Relaxed structures: Fm-3m PrN(100) on F-43m GaAs(100)

5 cells of PrN(100) on 4 of GaAs(100), with [031] along [01-1]; the film is strained by −2.9% and −2.9% in the plane and +1.9% along its normal. The learned potential PET-MAD placed the film on the substrate, for up to three pairs of terminations. DFT then relaxed up to 6 Å on each side of the interface, with the rest of the substrate held and the rest of the film rigid, and the same atoms of each slab alone.

The interface (32 As, 32 Ga, 45 N and 45 Pr atoms), relaxed in r2SCAN+rVV10:
154
Lattice="0 7.9899 0 -7.9899 0 0 0 0 57.6" pbc="T T F"
Ga 0.001 -0.001 6.641
Ga -3.994 3.994 6.641
As -3.998 1.708 6.736
As -0.006 2.286 6.736
As -0.003 5.703 6.736
As -4.001 6.281 6.736
Ga -5.996 1.995 8.243
Ga -2.002 1.996 8.242
Ga -5.997 5.991 8.242
Ga -2.001 5.99 8.243
As -5.991 3.991 9.69
As -2 3.992 9.691
As -5.995 7.987 9.691
As -1.996 7.986 9.69
Ga -3.995 0 11.098
Ga 0 0 11.098
Ga -3.995 3.995 11.098
Ga 0 3.995 11.098
As -3.995 1.998 12.511
As 0 1.998 12.511
As -3.995 5.992 12.511
As 0 5.992 12.511
Ga -5.992 1.998 13.923
Ga -1.998 1.998 13.923
Ga -5.992 5.992 13.923
Ga -1.998 5.992 13.923
As -5.992 0 15.336
As -1.998 0 15.336
As -5.992 3.995 15.336
As -1.998 3.995 15.336
Ga -3.995 0 16.748
Ga 0 0 16.748
Ga -3.995 3.995 16.748
Ga 0 3.995 16.748
As -3.995 1.998 18.161
As 0 1.998 18.161
As -3.995 5.992 18.161
As 0 5.992 18.161
Ga -5.992 1.998 19.573
Ga -1.998 1.998 19.573
Ga -5.992 5.992 19.573
Ga -1.998 5.992 19.573
As -5.992 0 20.985
As -1.998 0 20.985
As -5.992 3.995 20.985
As -1.998 3.995 20.985
Ga -7.975 4.027 22.402
Ga -3.999 4.028 22.406
Ga -7.985 7.957 22.407
Ga -4.009 7.959 22.402
As -7.955 2.001 23.743
As -4.021 1.995 23.742
As -7.943 5.99 23.896
As -4.041 5.995 23.895
Ga -1.992 1.994 25.07
Ga -5.987 2.002 25.191
Ga -1.998 5.984 25.249
Ga -5.991 5.998 25.458
As -1.66 0.066 26.583
As -2.322 3.912 26.593
As -6.01 0.169 26.845
As -5.958 3.843 26.84
Ga -3.721 0.798 27.587
Ga -0.244 3.203 27.586
N -3.575 1.205 29.501
N -0.366 2.783 29.499
Pr -1.121 0.303 29.584
Pr -5.963 1.998 29.607
Pr -2.81 3.684 29.608
Pr -7.51 5.285 29.79
Pr -4.41 6.694 29.79
N -1.965 5.991 29.94
N -5.136 4.416 30.01
N -6.787 7.56 30.008
N -1.196 0.436 32.333
Pr -3.546 1.201 32.321
N -5.961 1.995 32.293
Pr -0.384 2.788 32.322
N -2.735 3.554 32.322
N -7.566 5.162 32.299
N -4.354 6.818 32.296
Pr -5.166 4.357 32.377
Pr -1.964 5.992 32.352
Pr -6.756 7.625 32.375
Pr -1.165 0.397 34.989
N -3.562 1.196 34.989
Pr -5.959 1.995 34.989
N -0.366 2.794 34.989
Pr -2.763 3.593 34.989
N -5.16 4.392 34.989
Pr -7.557 5.191 34.989
N -1.964 5.99 34.989
Pr -4.361 6.789 34.989
N -6.758 7.588 34.989
N -1.165 0.397 37.641
Pr -3.562 1.196 37.641
N -5.959 1.995 37.641
Pr -0.366 2.794 37.641
N -2.763 3.593 37.641
Pr -5.16 4.392 37.641
N -7.557 5.191 37.641
Pr -1.964 5.99 37.641
N -4.361 6.789 37.641
Pr -6.758 7.588 37.641
Pr -1.165 0.397 40.293
N -3.562 1.196 40.293
Pr -5.959 1.995 40.293
N -0.366 2.794 40.293
Pr -2.763 3.593 40.293
N -5.16 4.392 40.293
Pr -7.557 5.191 40.293
N -1.964 5.99 40.293
Pr -4.361 6.789 40.293
N -6.758 7.588 40.293
N -1.165 0.397 42.944
Pr -3.562 1.196 42.944
N -5.959 1.995 42.944
Pr -0.366 2.794 42.944
N -2.763 3.593 42.944
Pr -5.16 4.392 42.944
N -7.557 5.191 42.944
Pr -1.964 5.99 42.944
N -4.361 6.789 42.944
Pr -6.758 7.588 42.944
Pr -1.165 0.397 45.596
N -3.562 1.196 45.596
Pr -5.959 1.995 45.596
N -0.366 2.794 45.596
Pr -2.763 3.593 45.596
N -5.16 4.392 45.596
Pr -7.557 5.191 45.596
N -1.964 5.99 45.596
Pr -4.361 6.789 45.596
N -6.758 7.588 45.596
Pr -3.56 1.194 48.268
Pr -0.364 2.793 48.268
Pr -5.158 4.391 48.268
Pr -1.962 5.989 48.268
Pr -6.756 7.586 48.268
N -1.162 0.399 48.376
N -5.956 1.997 48.376
N -2.76 3.595 48.376
N -7.554 5.193 48.376
N -4.358 6.791 48.376
N -3.556 1.193 50.769
N -0.36 2.791 50.769
N -5.154 4.389 50.769
N -1.958 5.987 50.769
N -6.752 7.585 50.769
Pr -1.163 0.396 50.905
Pr -5.957 1.994 50.905
Pr -2.761 3.592 50.905
Pr -7.555 5.19 50.905
Pr -4.359 6.788 50.905

The strained slab of Fm-3m PrN(100) alone (45 N and 45 Pr atoms), relaxed in r2SCAN+rVV10:
90
Lattice="0 7.9899 0 -7.9899 0 0 0 0 34.56" pbc="T T F"
Pr -1.151 0.399 6.753
Pr -5.945 1.997 6.753
Pr -2.749 3.595 6.753
Pr -7.543 5.193 6.754
Pr -4.347 6.791 6.754
N -3.547 1.197 6.874
N -0.351 2.795 6.874
N -5.145 4.393 6.874
N -1.949 5.991 6.874
N -6.743 7.589 6.874
N -1.151 0.399 9.274
Pr -3.548 1.197 9.328
N -5.944 1.997 9.275
Pr -0.352 2.795 9.328
N -2.748 3.595 9.274
Pr -5.146 4.393 9.328
N -7.542 5.193 9.274
Pr -1.95 5.991 9.328
N -4.346 6.791 9.275
Pr -6.744 7.589 9.328
Pr -1.151 0.398 11.982
N -3.548 1.197 11.982
Pr -5.945 1.996 11.982
N -0.351 2.795 11.982
Pr -2.748 3.594 11.982
N -5.146 4.393 11.982
Pr -7.542 5.192 11.982
N -1.95 5.991 11.982
Pr -4.347 6.79 11.982
N -6.743 7.589 11.982
N -1.151 0.398 14.634
Pr -3.548 1.197 14.634
N -5.945 1.996 14.634
Pr -0.351 2.795 14.634
N -2.748 3.594 14.634
Pr -5.146 4.393 14.634
N -7.542 5.192 14.634
Pr -1.95 5.991 14.634
N -4.347 6.79 14.634
Pr -6.743 7.589 14.634
Pr -1.151 0.398 17.286
N -3.548 1.197 17.286
Pr -5.945 1.996 17.286
N -0.351 2.795 17.286
Pr -2.748 3.594 17.286
N -5.146 4.393 17.286
Pr -7.542 5.192 17.286
N -1.95 5.991 17.286
Pr -4.347 6.79 17.286
N -6.743 7.589 17.286
N -1.151 0.398 19.938
Pr -3.548 1.197 19.938
N -5.945 1.996 19.938
Pr -0.351 2.795 19.938
N -2.748 3.594 19.938
Pr -5.146 4.393 19.938
N -7.542 5.192 19.938
Pr -1.95 5.991 19.938
N -4.347 6.79 19.938
Pr -6.743 7.589 19.938
Pr -1.151 0.398 22.589
N -3.548 1.197 22.589
Pr -5.945 1.996 22.589
N -0.351 2.795 22.589
Pr -2.748 3.594 22.589
N -5.146 4.393 22.589
Pr -7.542 5.192 22.589
N -1.95 5.991 22.589
Pr -4.347 6.79 22.589
N -6.743 7.589 22.589
Pr -3.546 1.196 25.261
Pr -0.35 2.794 25.261
Pr -5.144 4.392 25.261
Pr -1.948 5.99 25.261
Pr -6.742 7.588 25.261
N -1.147 0.4 25.369
N -5.941 1.998 25.369
N -2.745 3.596 25.369
N -7.539 5.194 25.369
N -4.343 6.792 25.369
N -3.541 1.195 27.762
N -0.345 2.793 27.762
N -5.139 4.391 27.762
N -1.943 5.989 27.762
N -6.737 7.587 27.762
Pr -1.148 0.397 27.898
Pr -5.942 1.995 27.898
Pr -2.746 3.593 27.898
Pr -7.54 5.191 27.898
Pr -4.344 6.789 27.898

The interface (32 As, 32 Ga, 45 N and 45 Pr atoms), relaxed in r2SCAN+rVV10:
154
Lattice="0 7.9899 0 -7.9899 0 0 0 0 60.48" pbc="T T F"
As -3.993 1.977 6.718
As -7.988 5.972 6.718
Ga -5.493 1.994 8.504
Ga -2.501 1.994 8.51
Ga -6.496 5.989 8.51
Ga -1.498 5.989 8.504
As -5.992 3.991 9.831
As -1.999 3.994 9.83
As -5.993 7.989 9.83
As -1.997 7.986 9.831
Ga 0 0.022 11.263
Ga -3.995 4.017 11.263
Ga -0.001 3.974 11.262
Ga -3.996 7.969 11.262
As -3.995 1.998 12.678
As 0 1.998 12.678
As -3.995 5.992 12.678
As 0 5.992 12.678
Ga -5.992 1.998 14.091
Ga -1.998 1.998 14.091
Ga -5.992 5.992 14.091
Ga -1.998 5.992 14.091
As -5.992 0 15.503
As -1.998 0 15.503
As -5.992 3.995 15.503
As -1.998 3.995 15.503
Ga -3.995 0 16.915
Ga 0 0 16.915
Ga -3.995 3.995 16.915
Ga 0 3.995 16.915
As -3.995 1.998 18.328
As 0 1.998 18.328
As -3.995 5.992 18.328
As 0 5.992 18.328
Ga -5.992 1.998 19.74
Ga -1.998 1.998 19.74
Ga -5.992 5.992 19.74
Ga -1.998 5.992 19.74
As -5.992 0 21.153
As -1.998 0 21.153
As -5.992 3.995 21.153
As -1.998 3.995 21.153
Ga -3.995 0 22.565
Ga 0 0 22.565
Ga -3.995 3.995 22.565
Ga 0 3.995 22.565
As -3.959 2 23.953
As -0.034 2.003 24.013
As -3.966 5.981 24.015
As -0.04 5.986 23.952
Ga -5.945 2.013 25.326
Ga -6.046 5.955 25.328
Ga -2.053 2.013 25.485
Ga -1.947 5.969 25.484
As -6.001 7.978 26.67
As -5.995 3.981 26.781
As -2.01 7.984 26.93
As -1.992 3.991 26.989
Ga -7.912 0.635 27.991
Ga -7.913 3.087 27.953
Ga -4.072 4.832 27.976
Ga -4.095 7.282 27.966
As -6.797 1.664 29.991
As -5.177 6.197 29.983
Pr -4.299 0.748 31.711
Pr -7.685 7.07 31.711
Pr -1.244 2.342 31.771
Pr -5.991 3.913 31.777
Pr -2.747 5.472 31.77
N -6.793 1.47 31.923
N -5.186 6.334 31.921
N -1.995 7.902 31.935
N -3.58 3.093 31.954
N -0.412 4.724 31.957
N -1.183 2.307 34.349
N -5.992 3.905 34.327
N -7.586 7.108 34.349
N -4.397 0.702 34.353
Pr -6.792 1.494 34.377
Pr -3.601 3.108 34.4
Pr -0.392 4.703 34.401
N -2.811 5.503 34.351
Pr -5.191 6.318 34.379
Pr -1.997 7.9 34.389
Pr -4.395 0.709 37.031
N -6.792 1.508 37.031
Pr -1.199 2.307 37.031
N -3.596 3.106 37.031
Pr -5.993 3.905 37.031
N -0.4 4.704 37.031
Pr -2.797 5.503 37.031
N -5.194 6.302 37.031
Pr -7.591 7.101 37.031
N -1.998 7.9 37.031
N -4.395 0.709 39.682
Pr -6.792 1.508 39.682
N -1.199 2.307 39.682
Pr -3.596 3.106 39.682
N -5.993 3.905 39.682
Pr -0.4 4.704 39.682
N -2.797 5.503 39.682
Pr -5.194 6.302 39.682
N -7.591 7.101 39.682
Pr -1.998 7.9 39.682
Pr -4.395 0.709 42.334
N -6.792 1.508 42.334
Pr -1.199 2.307 42.334
N -3.596 3.106 42.334
Pr -5.993 3.905 42.334
N -0.4 4.704 42.334
Pr -2.797 5.503 42.334
N -5.194 6.302 42.334
Pr -7.591 7.101 42.334
N -1.998 7.9 42.334
N -4.395 0.709 44.986
Pr -6.792 1.508 44.986
N -1.199 2.307 44.986
Pr -3.596 3.106 44.986
N -5.993 3.905 44.986
Pr -0.4 4.704 44.986
N -2.797 5.503 44.986
Pr -5.194 6.302 44.986
N -7.591 7.101 44.986
Pr -1.998 7.9 44.986
Pr -4.395 0.709 47.638
N -6.792 1.508 47.638
Pr -1.199 2.307 47.638
N -3.596 3.106 47.638
Pr -5.993 3.905 47.638
N -0.4 4.704 47.638
Pr -2.797 5.503 47.638
N -5.194 6.302 47.638
Pr -7.591 7.101 47.638
N -1.998 7.9 47.638
Pr -6.79 1.506 50.31
Pr -3.594 3.104 50.31
Pr -0.398 4.702 50.31
Pr -5.192 6.3 50.31
Pr -1.996 7.898 50.31
N -4.392 0.711 50.418
N -1.196 2.309 50.418
N -5.99 3.907 50.418
N -2.794 5.505 50.418
N -7.588 7.103 50.418
N -6.786 1.505 52.811
N -3.59 3.103 52.811
N -0.394 4.701 52.811
N -5.188 6.299 52.811
N -1.992 7.897 52.811
Pr -4.392 0.708 52.947
Pr -1.196 2.306 52.947
Pr -5.99 3.904 52.947
Pr -2.794 5.502 52.947
Pr -7.588 7.1 52.947
